Relaxed structures from a DFT study of a C dangling bond (backed by three Si) near the interface of SiO2 on the polar faces of 4H-SiC

They can include metastable forms and reference structures, such as a clean host or a free molecule. Learned potentials proposed many of the starting structures, and made any amorphous part.

A reaction's end (C91FH8O63Si120, net moment 1 μB), relaxed in r2SCAN:
283
Lattice="11.0972 0 0 -0.4268 11.089 0 -0.8096 0.6209 25.9901" pbc="T T T"
C 4.056 4.657 0.494
C 3.165 7.648 0.601
C 4.933 1.649 0.653
C 0.963 5.327 0.72
C 6.161 6.888 0.701
C 8.273 9.065 0.709
C 2.311 10.591 0.749
C 10.838 0.158 0.775
C 7.947 1.069 0.752
C 1.878 2.41 0.757
C 9.996 3.086 0.792
C 7.026 3.917 0.781
C 9.181 6.095 0.797
C 5.295 9.841 0.786
C 0.181 8.335 1.014
Si 3.623 2.92 1.228
Si 2.747 5.878 1.156
Si 5.731 5.155 1.291
Si 4.87 8.106 1.325
Si 1.909 8.849 1.338
Si 7.02 10.353 1.284
Si 1.457 0.692 1.384
Si 6.586 2.204 1.361
Si 0.596 3.607 1.382
Si 8.727 4.352 1.396
Si -0.234 6.603 1.434
Si 7.855 7.346 1.35
Si 9.969 9.547 1.398
Si 4.027 11.067 1.366
Si 9.618 1.404 1.507
C 2.745 5.865 3.118
C 6.587 2.175 3.244
C 3.615 2.919 3.16
C 5.722 5.134 3.194
C 7.874 7.342 3.233
C 4.874 8.092 3.213
C 1.912 8.829 3.241
C 7.026 10.335 3.199
C 4.028 11.057 3.245
C 1.463 0.69 3.262
C 9.592 1.415 3.339
C 0.611 3.629 3.262
C 8.727 4.38 3.268
C -0.231 6.584 3.298
C 9.986 9.556 3.281
Si 5.302 3.41 3.846
Si 2.335 4.147 3.818
Si 4.441 6.362 3.822
Si 1.492 7.092 3.848
Si 6.586 8.591 3.838
Si 6.162 0.452 3.867
Si 3.18 1.2 3.859
Si 0.205 1.917 3.924
Si 8.29 2.658 3.898
Si 10.438 4.86 3.899
Si 7.431 5.617 3.857
Si 9.578 7.826 3.892
Si 3.609 9.328 3.873
Si 0.617 10.047 3.885
Si 8.714 10.78 3.913
C 5.307 3.399 5.747
C 2.338 4.142 5.733
C 7.437 5.614 5.749
C 4.449 6.36 5.729
C 1.489 7.09 5.748
C 6.586 8.582 5.739
C 6.164 0.435 5.759
C 3.18 1.19 5.763
C 0.196 1.914 5.799
C 8.291 2.65 5.777
C 10.437 4.864 5.777
C 9.58 7.825 5.775
C 3.607 9.321 5.766
C 0.619 10.047 5.779
C 8.717 10.775 5.79
Si 1.477 0.685 6.409
Si 9.574 1.414 6.396
Si 6.58 2.155 6.384
Si 3.607 2.91 6.39
Si 0.636 3.645 6.387
Si 8.722 4.378 6.381
Si 5.724 5.128 6.365
Si 2.758 5.86 6.384
Si -0.22 6.594 6.376
Si 7.861 7.344 6.369
Si 4.881 8.082 6.376
Si 1.904 8.813 6.393
Si 10.006 9.549 6.405
Si 7.009 10.294 6.403
Si 4.032 11.043 6.397
C 5.723 5.125 8.25
C 7.859 7.346 8.245
C 1.476 0.684 8.298
C 9.573 1.406 8.267
C 6.577 2.141 8.267
C 3.61 2.9 8.29
C 0.641 3.642 8.265
C 8.727 4.372 8.257
C 2.756 5.855 8.284
C -0.216 6.596 8.253
C 4.884 8.077 8.272
C 1.904 8.81 8.284
C 10.008 9.55 8.289
C 7.01 10.293 8.294
C 4.031 11.035 8.293
Si 6.989 3.872 8.848
Si 9.159 6.127 8.837
Si 7.87 0.931 8.925
Si 4.879 1.665 8.947
Si 1.907 2.414 8.932
Si 10.036 3.12 8.861
Si 4.03 4.622 8.925
Si 1.05 5.36 8.918
Si 6.161 6.844 8.897
Si 3.186 7.578 8.923
Si 0.195 8.314 8.91
Si 8.294 9.059 8.912
Si 5.305 9.796 8.93
Si 2.328 10.535 8.923
Si -0.668 11.28 8.918
C 10.048 3.104 10.722
C 6.982 3.857 10.699
C 9.159 6.127 10.686
C 7.875 0.931 10.836
C 1.905 2.418 10.838
C 4.035 4.619 10.833
C 1.049 5.352 10.828
C 6.164 6.838 10.795
C 3.19 7.576 10.829
C 0.191 8.304 10.8
C 8.294 9.053 10.806
C 5.307 9.792 10.834
C 2.324 10.532 10.811
C -0.671 11.283 10.81
C 4.877 1.659 10.876
Si 8.729 4.363 11.118
Si 1.47 0.683 11.42
Si 5.768 5.1 11.403
Si -0.26 6.569 11.409
Si 7.879 7.307 11.401
Si 1.894 8.807 11.43
Si 10.011 9.551 11.41
Si 9.584 1.433 11.467
Si 6.603 2.171 11.464
Si 3.599 2.909 11.509
Si 0.601 3.63 11.467
Si 2.762 5.852 11.466
Si 4.899 8.067 11.475
Si 7.019 10.286 11.452
Si 4.018 11.005 11.488
C 8.736 4.342 12.843
C 1.475 0.681 13.277
C 5.813 5.083 13.285
C -0.287 6.537 13.311
C 7.899 7.274 13.297
C 1.876 8.8 13.305
C 10.014 9.562 13.28
C 7.021 10.28 13.339
C 9.582 1.455 13.45
C 6.617 2.177 13.399
C 0.562 3.629 13.419
C 2.781 5.863 13.373
C 4.917 8.056 13.417
C 4.016 10.982 13.408
C 3.581 2.924 13.47
Si 7.634 5.442 13.817
Si 8.353 2.882 13.902
Si 10.193 4.797 13.868
Si 4.551 6.3 13.94
Si 1.418 7.077 13.911
Si 9.595 7.817 13.862
Si 0.617 10.048 13.898
Si 6.167 0.423 13.972
Si 3.163 1.15 13.972
Si 0.225 1.877 14.007
Si 5.345 3.413 13.977
Si 6.66 8.527 13.977
Si 3.555 9.216 14.045
Si 8.727 10.777 13.952
Si 2.245 4.196 14.05
C 8.717 4.412 15.168
H 1.255 7.152 15.357
O 9.538 7.943 15.493
O 0.672 10.214 15.545
O 6.053 0.394 15.586
O 2.962 1.028 15.604
O 5.506 3.619 15.61
O 4.787 6.16 15.57
O 6.984 8.556 15.61
O 8.729 10.51 15.585
O 0.437 1.664 15.667
O 1.991 4.471 15.666
O 3.331 8.929 15.662
Si 1.537 0.545 16.233
Si 8.482 8.996 16.15
H 8.697 4.452 16.254
Si 5.179 4.907 16.538
Si 6.226 0.694 17.148
H 10.405 1.735 17.079
Si 2.39 5.114 17.108
O 2.428 6.731 17.106
Si 3.081 8.221 17.117
O 7.448 1.734 17.309
O 3.873 4.559 17.422
O 4.887 1.39 17.75
O 6.269 5.265 17.671
O 8.745 8.916 17.717
O 4.543 8.136 17.791
O 1.232 11.493 17.831
O 10.019 1.484 17.93
O 6.092 10.352 17.865
O 2.099 9.09 18.065
O 1.486 4.541 18.32
Si 8.608 2.091 18.376
O 8.704 3.712 18.518
Si 5.58 9.021 18.643
O 8.936 6.417 18.693
Si 8.388 7.927 18.942
Si 1.476 10.305 18.935
Si 4.55 2.166 19.135
O 6.776 8.02 19.066
O 2.982 2.534 19.223
Si 5.875 4.998 19.263
O 5.477 3.439 19.396
Si 8.693 5.014 19.486
Si 1.874 3.629 19.62
O 0.048 9.992 19.61
O 8.177 1.356 19.756
H 4.827 5.888 19.75
O 4.843 9.523 19.977
O 7.222 5.174 20.146
O 0.514 2.922 20.151
O 2.49 10.636 20.177
O 4.955 1.13 20.302
O 9.068 8.508 20.274
O 9.792 4.787 20.639
Si 4.045 10.728 20.673
Si -0.979 9.614 20.797
O 2.456 4.536 20.854
Si 8.679 1.076 21.261
Si -0.515 3.518 21.27
O 9.254 10.885 21.326
O 9.536 2.38 21.71
O 1.064 6.577 21.679
O -0.144 8.935 22.007
Si 1.66 5.142 22.138
O 7.35 0.865 22.187
O 4.51 10.626 22.225
O 0.424 4.107 22.468
Si 0.27 7.548 22.723
Si 5.608 11.506 23.046
O 10.034 6.674 23.125
O 2.543 5.357 23.474
O 5.207 1.567 23.786
O 1.398 7.737 23.884
O 8.778 4.496 24.102
O 9.718 2.113 24.321
O 4.254 3.726 24.291
O 5.034 6.071 24.282
O 6.711 8.284 24.29
O 4.016 8.352 24.3
H 9.748 9.408 24.273
O 2.264 10.117 24.289
O 8.689 10.464 24.325
O 6.143 10.69 24.326
O -0.028 11.384 24.326
O 2.646 1.616 24.369
Si 9.588 5.892 24.453
Si 3.69 5.177 24.597
F -0.714 8.739 24.55
Si 2.467 8.577 24.726
Si 4.11 2.217 24.754
Si 5.335 7.567 24.825
Si 10.045 0.653 24.914
Si 7.29 9.717 24.861
Si 1.479 11.366 24.895
Si 8.743 3.181 25.061
O 7.411 2.172 25.341
O -0.102 5.684 25.285
O 8.534 6.766 25.336
H 0.986 3.042 25.652
H 6.245 4.521 25.677
H 4.454 10.475 25.683

A reaction's end (C91FH8O63Si120, net moment 1 μB), relaxed in r2SCAN:
283
Lattice="11.0972 0 0 -0.4268 11.089 0 -0.8096 0.6209 25.9901" pbc="T T T"
C 4.058 4.645 0.496
C 4.933 1.641 0.648
C 3.167 7.636 0.61
C 7.957 1.053 0.732
C 0.97 5.309 0.722
C 6.161 6.872 0.7
C 8.281 9.041 0.692
C 2.312 10.57 0.746
C 10.849 0.124 0.753
C 1.883 2.391 0.755
C 10.006 3.067 0.785
C 7.029 3.899 0.777
C 9.179 6.071 0.816
C 5.3 9.825 0.781
C 0.182 8.295 0.86
Si 3.624 2.907 1.227
Si 2.752 5.863 1.161
Si 6.593 2.184 1.348
Si 5.735 5.14 1.289
Si 7.856 7.333 1.347
Si 4.876 8.093 1.325
Si 7.031 10.332 1.263
Si 1.456 0.67 1.374
Si 0.601 3.586 1.38
Si 8.73 4.325 1.396
Si 1.922 8.836 1.357
Si 9.963 9.532 1.393
Si 4.031 11.052 1.357
Si 9.629 1.377 1.488
Si -0.235 6.564 1.456
C 2.748 5.851 3.121
C 6.592 2.158 3.236
C 3.618 2.906 3.159
C 5.725 5.119 3.193
C 7.875 7.328 3.232
C 4.875 8.079 3.213
C 1.905 8.812 3.239
C 7.032 10.319 3.188
C 4.031 11.042 3.238
C 1.466 0.675 3.257
C 9.599 1.395 3.326
C 0.616 3.615 3.261
C 8.732 4.362 3.268
C -0.225 6.576 3.301
C 9.999 9.53 3.267
Si 5.307 3.394 3.841
Si 2.338 4.132 3.819
Si 4.446 6.348 3.822
Si 6.589 8.578 3.834
Si 6.168 0.435 3.858
Si 3.183 1.186 3.854
Si 0.208 1.901 3.919
Si 8.295 2.638 3.892
Si 10.441 4.845 3.899
Si 7.435 5.602 3.855
Si 1.498 7.076 3.854
Si 9.577 7.811 3.893
Si 3.609 9.314 3.869
Si 0.619 10.036 3.884
Si 8.721 10.761 3.901
C 5.311 3.386 5.744
C 2.341 4.131 5.733
C 7.439 5.602 5.747
C 4.451 6.348 5.728
C 1.492 7.078 5.75
C 6.588 8.571 5.736
C 6.167 0.422 5.753
C 3.182 1.178 5.759
C 0.198 1.902 5.795
C 8.295 2.636 5.772
C 10.44 4.853 5.775
C 9.582 7.813 5.774
C 3.607 9.309 5.762
C 0.62 10.035 5.777
C 8.721 10.761 5.781
Si 1.48 0.674 6.406
Si 9.577 1.401 6.391
Si 6.583 2.143 6.38
Si 3.611 2.898 6.388
Si 0.638 3.633 6.385
Si 8.724 4.366 6.377
Si 5.727 5.116 6.364
Si 2.761 5.848 6.385
Si -0.218 6.583 6.377
Si 7.862 7.333 6.367
Si 4.883 8.072 6.374
Si 1.906 8.803 6.394
Si 10.008 9.538 6.403
Si 7.012 10.283 6.398
Si 4.035 11.032 6.393
C 5.724 5.117 8.248
C 7.86 7.338 8.243
C 1.477 0.676 8.296
C 9.575 1.397 8.263
C 6.579 2.132 8.264
C 3.611 2.891 8.289
C 0.642 3.633 8.264
C 8.728 4.363 8.255
C 2.757 5.847 8.284
C -0.215 6.587 8.253
C 4.885 8.069 8.27
C 1.905 8.802 8.284
C 10.009 9.541 8.287
C 7.012 10.285 8.291
C 4.033 11.026 8.29
Si 6.99 3.863 8.846
Si 9.16 6.119 8.836
Si 7.872 0.923 8.922
Si 4.881 1.657 8.945
Si 1.908 2.406 8.931
Si 10.037 3.112 8.859
Si 4.032 4.614 8.924
Si 1.051 5.351 8.918
Si 6.162 6.836 8.896
Si 3.187 7.571 8.923
Si 0.196 8.306 8.909
Si 8.294 9.051 8.911
Si 5.307 9.789 8.928
Si 2.33 10.528 8.922
Si -0.666 11.272 8.916
C 10.048 3.099 10.72
C 6.982 3.852 10.697
C 9.159 6.123 10.685
C 7.876 0.926 10.834
C 1.905 2.413 10.838
C 4.035 4.613 10.832
C 1.049 5.347 10.828
C 6.164 6.833 10.794
C 3.19 7.572 10.829
C 0.191 8.3 10.8
C 8.293 9.049 10.806
C 5.307 9.788 10.833
C 2.324 10.528 10.81
C -0.67 11.278 10.808
C 4.878 1.654 10.875
Si 8.729 4.358 11.117
Si 1.47 0.679 11.42
Si 5.769 5.096 11.402
Si -0.26 6.565 11.41
Si 7.879 7.303 11.401
Si 1.894 8.803 11.43
Si 10.011 9.547 11.409
Si 9.584 1.429 11.465
Si 6.603 2.167 11.463
Si 3.599 2.905 11.51
Si 0.601 3.625 11.467
Si 2.762 5.848 11.466
Si 4.899 8.064 11.475
Si 7.018 10.283 11.452
Si 4.019 11.001 11.488
C 8.735 4.34 12.841
C 1.474 0.679 13.277
C 5.812 5.082 13.284
C -0.288 6.536 13.312
C 7.898 7.273 13.298
C 1.875 8.799 13.305
C 10.013 9.561 13.28
C 7.019 10.28 13.34
C 9.581 1.454 13.445
C 6.616 2.177 13.397
C 0.562 3.628 13.42
C 2.78 5.861 13.372
C 4.916 8.056 13.418
C 4.016 10.982 13.41
C 3.58 2.922 13.473
Si 7.633 5.44 13.816
Si 8.352 2.881 13.9
Si 10.192 4.795 13.868
Si 4.551 6.3 13.938
Si 1.418 7.075 13.912
Si 9.593 7.817 13.864
Si 0.615 10.047 13.899
Si 8.726 10.778 13.948
Si 6.166 0.426 13.975
Si 3.161 1.149 13.974
Si 0.223 1.876 14.006
Si 5.344 3.414 13.977
Si 6.659 8.528 13.979
Si 3.554 9.217 14.046
Si 2.244 4.197 14.054
C 8.716 4.409 15.167
H 1.257 7.15 15.358
O 9.535 7.947 15.496
O 0.668 10.214 15.546
O 6.052 0.418 15.591
O 2.956 1.028 15.606
O 5.506 3.623 15.61
O 4.785 6.163 15.569
O 6.984 8.563 15.613
O 8.73 10.518 15.582
O 0.428 1.663 15.667
O 1.988 4.479 15.67
O 3.326 8.938 15.664
Si 1.529 0.547 16.235
Si 8.482 9.007 16.15
H 8.697 4.449 16.253
Si 5.178 4.912 16.537
H 10.393 1.75 17.103
Si 2.389 5.127 17.11
O 2.433 6.743 17.109
Si 3.079 8.237 17.123
Si 6.216 0.73 17.153
O 7.441 1.768 17.317
O 3.871 4.564 17.422
O 4.877 1.437 17.746
O 6.267 5.278 17.668
O 8.748 8.946 17.718
O 4.544 8.16 17.791
O 1.22 11.502 17.834
O 6.077 10.389 17.874
O 10.005 1.51 17.957
O 2.095 9.103 18.073
O 1.485 4.565 18.328
Si 8.595 2.131 18.39
O 8.708 3.752 18.524
Si 5.573 9.052 18.647
O 8.935 6.456 18.7
Si 8.389 7.965 18.95
Si 1.47 10.32 18.944
Si 4.544 2.199 19.142
O 6.776 8.058 19.069
O 2.978 2.573 19.258
Si 5.871 5.027 19.263
O 5.472 3.472 19.411
Si 8.69 5.054 19.492
Si 1.868 3.672 19.643
O 0.052 10.005 19.638
H 4.823 5.924 19.739
O 8.146 1.42 19.776
O 4.827 9.541 19.98
O 7.216 5.212 20.147
O 0.51 2.969 20.182
O 2.487 10.666 20.177
O 4.96 1.151 20.292
O 9.069 8.546 20.282
O 9.787 4.839 20.651
Si 4.041 10.756 20.674
Si -0.998 9.668 20.82
O 2.436 4.605 20.868
Si 8.657 1.132 21.277
Si -0.526 3.569 21.291
O 9.243 10.952 21.307
O 9.515 2.439 21.725
O 1.032 6.644 21.705
H 6.908 9.092 21.794
O -0.195 9.011 22.066
O 7.337 0.91 22.21
Si 1.647 5.209 22.157
O 4.493 10.66 22.226
O 0.409 4.177 22.489
Si 0.231 7.612 22.733
Si 5.607 11.507 23.065
O 9.991 6.8 23.204
O 2.539 5.46 23.483
O 5.219 1.569 23.823
O 1.276 7.839 23.947
O 8.824 4.482 24.09
O 4.167 3.714 24.248
O 9.765 2.082 24.325
O 5.067 6.024 24.301
O 6.71 8.249 24.292
O 3.981 8.256 24.282
O 2.347 10.126 24.313
O 8.655 10.475 24.293
O 6.117 10.637 24.316
O -0.006 11.328 24.299
O 2.633 1.605 24.37
Si 9.592 5.893 24.469
Si 3.684 5.182 24.596
Si 2.46 8.575 24.74
Si 4.09 2.212 24.752
Si 5.338 7.537 24.822
Si 7.32 9.697 24.824
Si 1.485 11.343 24.887
Si 9.625 11.667 24.869
Si 8.784 3.153 25.044
O 7.436 2.16 25.325
O -0.093 5.667 25.287
O 8.531 6.742 25.36
F -0.641 8.858 25.406
H 0.988 3.023 25.65
H 6.254 4.506 25.673
H 4.458 10.455 25.679

A reaction's end (C91FH8O63Si120, net moment 1 μB), relaxed in HSE06:
283
Lattice="11.0972 0 0 -0.4268 11.089 0 -0.8096 0.6209 25.9901" pbc="T T T"
C 4.053 4.655 0.508
C 3.161 7.647 0.617
C 4.936 1.65 0.669
C 0.961 5.325 0.733
C 6.158 6.888 0.719
C 8.268 9.07 0.726
C 10.838 0.16 0.798
C 7.95 1.076 0.766
C 1.879 2.409 0.777
C 9.996 3.086 0.818
C 7.025 3.918 0.799
C 9.181 6.096 0.804
C 5.297 9.842 0.8
C 2.312 10.593 0.769
C 0.179 8.335 1.031
Si 3.625 2.92 1.244
Si 2.744 5.876 1.173
Si 5.728 5.155 1.306
Si 4.868 8.108 1.339
Si 7.02 10.36 1.302
Si 1.457 0.692 1.404
Si 6.587 2.205 1.381
Si 0.597 3.607 1.403
Si 8.727 4.355 1.413
Si 7.854 7.347 1.362
Si 1.91 8.85 1.355
Si 9.965 9.55 1.415
Si 4.028 11.068 1.381
Si 9.617 1.405 1.53
Si -0.235 6.601 1.452
C 2.744 5.864 3.128
C 3.615 2.919 3.172
C 5.72 5.134 3.206
C 7.873 7.343 3.243
C 4.872 8.093 3.225
C 7.025 10.337 3.212
C 1.464 0.69 3.278
C 6.586 2.176 3.26
C 0.612 3.629 3.278
C 8.726 4.382 3.282
C -0.231 6.583 3.312
C 1.912 8.829 3.254
C 9.985 9.556 3.295
C 4.029 11.057 3.258
C 9.592 1.415 3.358
Si 2.336 4.147 3.829
Si 4.44 6.363 3.831
Si 6.586 8.592 3.845
Si 6.162 0.452 3.879
Si 3.18 1.2 3.87
Si 0.205 1.917 3.938
Si 8.289 2.659 3.91
Si 5.301 3.411 3.857
Si 10.437 4.86 3.911
Si 7.43 5.618 3.866
Si 1.492 7.092 3.858
Si 9.577 7.826 3.901
Si 3.608 9.328 3.883
Si 0.616 10.046 3.895
Si 8.713 10.779 3.926
C 2.339 4.142 5.739
C 4.448 6.361 5.733
C 6.586 8.582 5.743
C 6.164 0.434 5.766
C 3.18 1.19 5.77
C 0.196 1.913 5.808
C 8.29 2.65 5.785
C 5.306 3.399 5.754
C 10.437 4.863 5.785
C 7.436 5.614 5.755
C 1.49 7.089 5.753
C 9.58 7.824 5.781
C 3.606 9.321 5.773
C 0.618 10.046 5.786
C 8.716 10.774 5.798
Si 1.478 0.684 6.413
Si 9.573 1.413 6.399
Si 6.579 2.155 6.388
Si 3.608 2.91 6.395
Si 0.637 3.644 6.39
Si 8.721 4.378 6.384
Si 5.723 5.129 6.367
Si 2.758 5.86 6.388
Si -0.219 6.594 6.378
Si 7.86 7.344 6.37
Si 4.881 8.082 6.379
Si 1.905 8.813 6.396
Si 10.006 9.548 6.408
Si 7.008 10.294 6.407
Si 4.032 11.043 6.401
C 5.722 5.125 8.248
C 7.859 7.346 8.243
C 1.476 0.683 8.299
C 9.573 1.404 8.266
C 6.577 2.139 8.267
C 3.61 2.898 8.291
C 0.642 3.641 8.265
C 8.727 4.371 8.258
C 2.756 5.854 8.283
C -0.214 6.595 8.251
C 4.884 8.076 8.271
C 1.904 8.809 8.284
C 10.008 9.548 8.289
C 7.01 10.292 8.295
C 4.031 11.034 8.294
Si 6.987 3.87 8.841
Si 9.16 6.128 8.829
Si 7.87 0.93 8.923
Si 4.879 1.664 8.947
Si 1.907 2.413 8.93
Si 10.038 3.118 8.856
Si 4.031 4.62 8.922
Si 1.05 5.358 8.915
Si 6.161 6.843 8.893
Si 3.186 7.577 8.92
Si 0.195 8.313 8.906
Si 8.293 9.058 8.908
Si 5.305 9.795 8.928
Si 2.329 10.534 8.921
Si -0.667 11.279 8.915
C 10.05 3.1 10.713
C 6.98 3.854 10.689
C 9.161 6.127 10.675
C 7.876 0.93 10.83
C 1.906 2.417 10.832
C 4.036 4.616 10.825
C 1.05 5.349 10.821
C 6.163 6.837 10.787
C 3.191 7.574 10.822
C 0.192 8.302 10.793
C 8.293 9.052 10.799
C 5.307 9.79 10.829
C 2.325 10.531 10.805
C -0.671 11.282 10.803
C 4.877 1.657 10.871
Si 8.73 4.361 11.094
Si 1.47 0.682 11.409
Si 5.769 5.099 11.391
Si -0.259 6.567 11.398
Si 7.88 7.304 11.388
Si 1.895 8.805 11.42
Si 10.011 9.549 11.397
Si 7.019 10.285 11.441
Si 9.584 1.432 11.46
Si 6.603 2.17 11.455
Si 3.599 2.908 11.502
Si 0.601 3.628 11.459
Si 2.763 5.85 11.455
Si 4.899 8.066 11.466
Si 4.019 11.004 11.482
C 8.737 4.338 12.817
C 1.475 0.679 13.263
C 5.816 5.082 13.269
C -0.286 6.531 13.294
C 7.9 7.269 13.279
C 1.877 8.797 13.292
C 10.015 9.559 13.264
C 7.02 10.278 13.326
C 9.581 1.452 13.436
C 6.619 2.177 13.385
C 0.561 3.627 13.407
C 2.783 5.861 13.357
C 4.918 8.055 13.404
C 4.017 10.98 13.4
C 3.581 2.923 13.459
Si 10.192 4.793 13.844
Si 7.637 5.437 13.792
Si 9.595 7.813 13.841
Si 8.354 2.882 13.877
Si 4.554 6.297 13.922
Si 1.419 7.072 13.893
Si 0.617 10.046 13.88
Si 8.727 10.771 13.935
Si 6.168 0.424 13.961
Si 3.16 1.148 13.959
Si 0.224 1.874 13.992
Si 5.347 3.414 13.96
Si 2.244 4.196 14.036
Si 6.663 8.524 13.956
Si 3.555 9.213 14.033
C 8.718 4.409 15.133
H 1.257 7.144 15.34
O 4.792 6.157 15.55
O 9.541 7.933 15.469
O 0.67 10.211 15.523
O 6.064 0.408 15.575
O 2.954 1.026 15.587
O 5.509 3.624 15.589
O 1.987 4.476 15.649
O 6.99 8.547 15.585
O 3.329 8.924 15.648
O 8.732 10.496 15.564
O 0.433 1.656 15.65
Si 8.485 8.983 16.124
Si 1.532 0.539 16.213
H 8.701 4.449 16.218
Si 5.179 4.907 16.517
Si 6.223 0.7 17.139
H 10.402 1.75 17.064
Si 2.39 5.119 17.087
O 2.429 6.733 17.082
Si 3.075 8.223 17.104
O 7.451 1.725 17.317
O 3.871 4.562 17.397
O 4.889 1.407 17.734
O 6.261 5.259 17.657
O 8.742 8.896 17.69
O 4.528 8.152 17.793
O 1.228 11.477 17.81
O 10.023 1.506 17.918
O 6.071 10.358 17.854
O 2.082 9.08 18.049
O 1.496 4.556 18.309
Si 8.612 2.097 18.374
O 8.695 3.717 18.51
Si 5.573 9.03 18.639
O 8.929 6.415 18.702
Si 8.382 7.927 18.928
Si 1.474 10.298 18.921
Si 4.541 2.173 19.12
O 6.773 8.031 19.051
O 2.975 2.544 19.211
Si 5.862 4.999 19.247
O 5.46 3.446 19.391
Si 8.679 5.011 19.486
Si 1.876 3.646 19.61
O 0.055 9.995 19.616
H 4.817 5.896 19.73
O 8.201 1.365 19.759
O 4.855 9.528 19.983
O 0.515 2.945 20.134
O 7.205 5.173 20.134
O 9.064 8.519 20.25
O 2.499 10.627 20.153
O 4.943 1.134 20.281
O 9.767 4.77 20.645
Si 4.046 10.734 20.662
O 2.457 4.547 20.847
Si -0.979 9.608 20.792
Si 8.691 1.073 21.262
Si -0.511 3.516 21.264
O 9.252 10.874 21.327
O 9.565 2.362 21.716
O 1.066 6.574 21.695
O -0.154 8.913 21.997
Si 1.666 5.139 22.138
O 7.355 0.873 22.181
O 4.512 10.651 22.214
O 0.432 4.104 22.456
Si 0.271 7.543 22.736
Si 5.614 11.517 23.041
O 10.046 6.662 23.152
O 2.547 5.342 23.477
O 5.217 1.571 23.798
O 1.405 7.739 23.889
O 8.778 4.496 24.138
O 9.705 2.11 24.346
O 4.258 3.725 24.31
O 5.023 6.078 24.3
O 6.707 8.285 24.321
O 4.014 8.36 24.324
H 9.754 9.413 24.289
O 2.252 10.116 24.311
O 6.152 10.69 24.314
O 2.658 1.61 24.39
O 8.694 10.463 24.358
O -0.027 11.402 24.354
Si 9.592 5.889 24.48
F -0.706 8.746 24.543
Si 3.687 5.174 24.609
Si 2.463 8.579 24.742
Si 4.118 2.216 24.769
Si 5.327 7.571 24.846
Si 10.044 0.656 24.94
Si 7.287 9.723 24.876
Si 1.48 11.37 24.917
Si 8.741 3.179 25.091
O -0.107 5.682 25.318
O 7.411 2.176 25.38
O 8.543 6.767 25.361
H 0.987 3.037 25.673
H 6.242 4.52 25.695
H 4.46 10.477 25.698
